Relaxed structures: P21/m V2O5(001) on P-3m1 MgCl2(0001)

1 cell of V2O5(001) on 2 of MgCl2(0001), with [010] along [11-20]; the film is strained by +1.8% and +0.2% in the plane and −0.1% along its normal. The learned potential PET-MAD placed the film on the substrate, for up to three pairs of terminations. DFT then relaxed up to 6 Å on each side of the interface, with the rest of the substrate held and the rest of the film rigid, and the same atoms of each slab alone.

The interface (16 Cl, 8 Mg, 30 O and 12 V atoms), relaxed in r2SCAN+rVV10:
66
Lattice="3.6148 0 0 0 6.261 0 0 0 57.6" pbc="T T F"
Cl 1.804 1.04 7.133
Cl 3.611 4.17 7.133
Mg 1.801 3.126 8.511
Mg 3.608 6.256 8.511
Cl 3.61 2.082 9.876
Cl 1.803 5.213 9.876
Cl 1.807 1.044 12.969
Cl 0 4.174 12.969
Mg 0 0 14.335
Mg 1.807 3.13 14.335
Cl 0 2.087 15.701
Cl 1.807 5.218 15.701
Cl 1.807 1.044 18.814
Cl 0 4.174 18.814
Mg 0 0 20.18
Mg 1.807 3.13 20.18
Cl 0 2.087 21.546
Cl 1.807 5.218 21.546
Cl 1.794 1.043 24.578
Cl 3.602 4.155 24.593
Mg 3.601 6.253 25.939
Mg 1.794 3.118 25.973
Cl 3.601 2.057 27.332
Cl 1.793 5.225 27.312
O 3.589 4.159 29.649
O 3.585 0.173 30.987
V 3.587 4.591 31.144
O 1.778 4.572 31.718
O 3.584 2.683 31.877
V 3.584 1.149 32.418
O 1.777 0.85 32.849
O 3.585 5.255 33.321
V 1.777 4.946 33.754
O 1.777 3.413 34.302
O 3.585 1.531 34.465
V 1.777 1.515 35.04
O 1.778 5.938 35.17
O 3.584 4.292 36.536
O 1.777 1.883 36.558
O 3.583 0.171 37.967
V 3.584 4.62 38.077
O 3.583 2.668 38.745
O 1.776 4.561 38.674
V 3.581 1.193 39.392
O 1.776 0.916 39.807
O 3.582 5.228 40.268
V 1.778 4.946 40.687
O 1.776 3.473 41.335
O 3.584 1.578 41.405
V 1.777 1.517 42.002
O 1.776 5.966 42.113
O 1.777 1.846 43.544
O 3.584 4.255 43.522
O 3.583 0.133 44.953
V 3.584 4.582 45.052
O 1.771 4.538 45.637
O 3.575 2.668 45.797
V 3.573 1.149 46.365
O 1.772 0.841 46.763
O 3.577 5.194 47.272
V 1.764 4.894 47.681
O 1.766 3.375 48.246
O 3.583 1.497 48.387
V 1.792 1.458 48.98
O 1.77 5.891 49.105
O 1.8 1.864 50.482

The strained slab of P21/m V2O5(001) alone (30 O and 12 V atoms), relaxed in r2SCAN+rVV10:
42
Lattice="3.6148 0 0 0 6.261 0 0 0 34.56" pbc="T T F"
O 3.576 4.16 6.854
O 3.578 0.157 8.219
V 3.578 4.569 8.356
O 1.77 4.552 8.933
O 3.578 2.667 9.096
V 3.578 1.133 9.645
O 1.77 0.834 10.077
O 3.577 5.231 10.545
V 1.767 4.922 10.977
O 1.77 3.389 11.527
O 3.578 1.51 11.694
V 1.771 1.491 12.269
O 1.771 5.911 12.394
O 1.772 1.846 13.79
O 3.58 4.255 13.768
O 3.578 0.134 15.199
V 3.579 4.583 15.309
O 1.771 4.524 15.906
O 3.579 2.631 15.977
V 3.577 1.156 16.624
O 1.772 0.879 17.039
O 3.578 5.191 17.5
V 1.774 4.909 17.919
O 3.579 1.542 18.637
O 1.771 3.436 18.567
V 1.773 1.48 19.234
O 1.771 5.929 19.345
O 1.772 1.809 20.776
O 3.58 4.218 20.754
O 3.578 0.097 22.185
V 3.58 4.545 22.284
O 1.766 4.501 22.869
O 3.571 2.631 23.029
V 3.569 1.113 23.597
O 1.767 0.804 23.995
O 3.572 5.157 24.504
V 1.76 4.857 24.913
O 1.762 3.338 25.478
O 3.579 1.46 25.619
V 1.787 1.421 26.212
O 1.766 5.854 26.337
O 1.796 1.827 27.715
